Relaxed structures: Li3BaGaTe4

One point defect at a time was put into Li3BaGaTe4: Li vacancy; Te-on-Li antisite; Te vacancy. The perfect cell has 36 atoms. Its lattice was held, and the atoms relaxed.

A neutral Li vacancy in Li3BaGaTe4 (P-43m), 36-atom cell, relaxed in PBEsol (GPAW):
{"group": "I-42m", "cell": {"a": 13.278, "c": 13.278}, "sites": [["Ba", "4d", 0, 0.5, 0.25], ["Ba", "4e", 0, 0, 0.3206], ["Ga", "8i", 0.2349, 0.2349, 0.0166], ["Li", "2a", 0, 0, 0], ["Li", "4c", 0, 0.5, 0], ["Li", "16j", 0.0368, 0.2361, 0.8051], ["Te", "8i", 0.115, 0.115, 0.1232], ["Te", "8i", 0.1682, 0.1682, 0.657], ["Te", "16j", 0.1245, 0.3522, 0.4046]]}

A neutral Te-on-Li antisite in Li3BaGaTe4 (P-43m), 36-atom cell, spin-polarized, relaxed in PBEsol (GPAW):
{"group": "I-42m", "cell": {"a": 13.278, "c": 13.278}, "sites": [["Ba", "4d", 0, 0.5, 0.25], ["Ba", "4e", 0, 0, 0.265], ["Ga", "8i", 0.2434, 0.2434, 0.9999], ["Li", "2a", 0, 0, 0], ["Li", "4c", 0, 0.5, 0], ["Li", "16j", 0.0006, 0.2511, 0.2389], ["Te", "2b", 0, 0, 0.5], ["Te", "8i", 0.1287, 0.1287, 0.1118], ["Te", "8i", 0.1555, 0.1555, 0.634], ["Te", "16j", 0.1337, 0.3625, 0.3871]]}

A neutral Te vacancy in Li3BaGaTe4 (P-43m), 36-atom cell, relaxed in PBEsol (GPAW):
{"group": "R3m", "cell": {"a": 18.779, "c": 11.5}, "sites": [["Ba", "3a", 0, 0, 0.1163], ["Ba", "9b", 0.1748, 0.3496, 0.3627], ["Ga", "3a", 0, 0, 0.4281], ["Ga", "9b", 0.0052, 0.5026, 0.5134], ["Li", "9b", 0.1039, 0.5519, 0.7898], ["Li", "9b", 0.1179, 0.0589, 0.794], ["Li", "18c", 0.0929, 0.4229, 0.1689], ["Te", "9b", 0.0197, 0.5098, 0.2922], ["Te", "9b", 0.0826, 0.1653, 0.9146], ["Te", "9b", 0.1484, 0.0742, 0.558], ["Te", "18c", 0.0889, 0.4121, 0.916]]}
